Relaxed structures: P4/mmm TiAl(110) on Cmcm Sr2Ta2O7(010)

3 cells of TiAl(110) on 2 of Sr2Ta2O7(010), with [001] along [100]; the film is strained by −2.6% and −4.4% in the plane and +3.7% along its normal. The learned potential PET-MAD placed the film on the substrate, for up to three pairs of terminations. DFT then relaxed up to 6 Å on each side of the interface, with the rest of the substrate held and the rest of the film rigid, and the same atoms of each slab alone.

The interface (18 Al, 56 O, 16 Sr, 16 Ta and 18 Ti atoms), relaxed in r2SCAN+rVV10:
124
Lattice="3.9549 0 0 0 11.3787 0 0 0 50.4" pbc="T T F"
O 1.979 2.858 6.682
O 1.978 5.657 6.694
O 1.979 8.547 6.682
O 1.978 11.347 6.694
Sr 0 4.257 7.188
Sr 0 9.946 7.188
Ta 1.979 1.418 7.801
Ta 1.979 7.107 7.801
O 0 1.422 8.164
O 0 7.112 8.164
O 1.977 0.03 9.531
O 1.975 2.824 9.523
O 1.977 5.72 9.531
O 1.975 8.513 9.523
Sr 0.005 1.424 10.767
Ta 1.982 4.268 10.755
Sr 0.005 7.113 10.767
Ta 1.982 9.958 10.755
O 0 4.267 10.964
O 0 9.956 10.964
O 1.977 0 12.245
O 1.977 2.845 12.245
O 1.977 5.689 12.245
O 1.977 8.534 12.245
O 0 1.422 13.526
O 0 7.112 13.526
Ta 1.977 1.422 13.742
Sr 0 4.267 13.7
Ta 1.977 7.112 13.742
Sr 0 9.956 13.7
O 1.977 2.893 14.95
O 1.977 5.641 14.95
O 1.977 8.582 14.95
O 1.977 11.331 14.95
O 0 4.267 16.309
O 0 9.956 16.309
Ta 1.977 4.267 16.596
Ta 1.977 9.956 16.596
O 1.977 2.907 17.867
O 1.977 5.627 17.867
O 1.977 8.596 17.867
O 1.977 11.317 17.867
Sr 0 1.422 18.033
Sr 0 7.112 18.033
Sr 1.977 4.267 20.049
Sr 1.977 9.956 20.049
O 0 0.062 20.215
O 0 2.783 20.215
O 0 5.751 20.215
O 0 8.472 20.215
Ta 0 1.422 21.487
Ta 0 7.112 21.487
O 1.977 1.422 21.773
O 1.977 7.112 21.773
O 0 0.048 23.133
O 0 2.796 23.133
O 0 5.737 23.133
O 0 8.486 23.133
Ta 0 4.267 24.341
Ta 0 9.956 24.341
Sr 1.977 1.422 24.383
Sr 1.977 7.112 24.383
O 1.977 4.267 24.556
O 1.977 9.956 24.556
O 0 0 25.838
O 0 2.845 25.838
O 0 5.689 25.838
O 0 8.534 25.838
O 1.978 1.424 27.192
Ta 0 7.112 27.235
O 1.978 7.112 27.218
Ta 0 1.422 27.3
Sr 1.978 4.242 27.265
Sr 1.978 9.979 27.265
O 0 2.872 28.621
O 0 5.665 28.578
O 0 8.568 28.571
O 0 11.362 28.628
O 1.978 4.312 29.922
O 1.978 9.915 29.921
Ta 0.001 4.341 30.157
Ta 0.001 9.873 30.158
Sr 1.978 7.105 30.27
Sr 1.978 1.413 30.622
O 0.001 5.818 31.314
O 0.001 8.396 31.308
O 0.001 2.885 31.412
O 0.001 11.327 31.418
Ti 0.001 7.099 33.062
Ti 0.001 3.255 33.35
Ti 0.001 10.948 33.352
Al 1.979 5.216 33.665
Al 1.978 8.984 33.664
Al 1.979 1.413 33.83
Al 1.979 7.1 35.534
Al 1.979 3.345 35.6
Ti 0.001 5.251 35.575
Ti 0.001 8.949 35.575
Al 1.979 10.856 35.599
Ti 0.001 1.411 35.652
Al 1.979 5.22 37.629
Al 1.979 8.98 37.629
Al 1.979 1.411 37.656
Ti 0.001 3.324 37.678
Ti 0.001 7.1 37.674
Ti 0.001 10.877 37.677
Ti 0.002 1.411 39.702
Al 1.978 3.307 39.71
Ti 0.002 5.204 39.702
Al 1.978 7.1 39.71
Ti 0.002 8.996 39.702
Al 1.978 10.893 39.71
Ti 0 3.307 41.75
Ti 0 7.1 41.75
Ti 0 10.893 41.75
Al 1.977 1.411 41.778
Al 1.977 5.204 41.778
Al 1.977 8.997 41.778
Ti 3.953 1.409 43.792
Al 1.976 3.306 43.79
Ti 3.953 5.202 43.792
Al 1.976 7.099 43.79
Ti 3.953 8.995 43.792
Al 1.976 10.892 43.79

The strained slab of P4/mmm TiAl(110) alone (18 Al and 18 Ti atoms), relaxed in r2SCAN+rVV10:
36
Lattice="3.9549 0 0 0 11.3787 0 0 0 24" pbc="T T F"
Al 1.981 1.408 6.914
Ti 0.003 3.304 6.909
Al 1.981 5.2 6.914
Ti 0.003 7.097 6.909
Al 1.981 8.993 6.914
Ti 0.003 10.89 6.908
Ti 0.004 1.407 8.944
Al 1.981 3.304 8.894
Ti 0.004 5.2 8.944
Al 1.981 7.097 8.894
Ti 0.004 8.993 8.944
Al 1.981 10.889 8.894
Al 1.982 1.407 10.97
Ti 0.004 3.304 10.992
Al 1.982 5.2 10.97
Ti 0.004 7.097 10.992
Al 1.982 8.993 10.97
Ti 0.004 10.889 10.992
Ti 0.005 1.407 13.011
Al 1.981 3.304 13.018
Ti 0.005 5.2 13.011
Al 1.981 7.097 13.018
Ti 0.005 8.993 13.011
Al 1.981 10.889 13.018
Al 1.981 1.407 15.086
Ti 0.003 3.303 15.058
Al 1.981 5.2 15.086
Ti 0.003 7.096 15.058
Al 1.981 8.993 15.086
Ti 0.003 10.889 15.058
Ti 0.002 1.405 17.1
Al 1.979 3.302 17.098
Ti 0.002 5.198 17.1
Al 1.979 7.095 17.098
Ti 0.002 8.991 17.1
Al 1.979 10.888 17.098
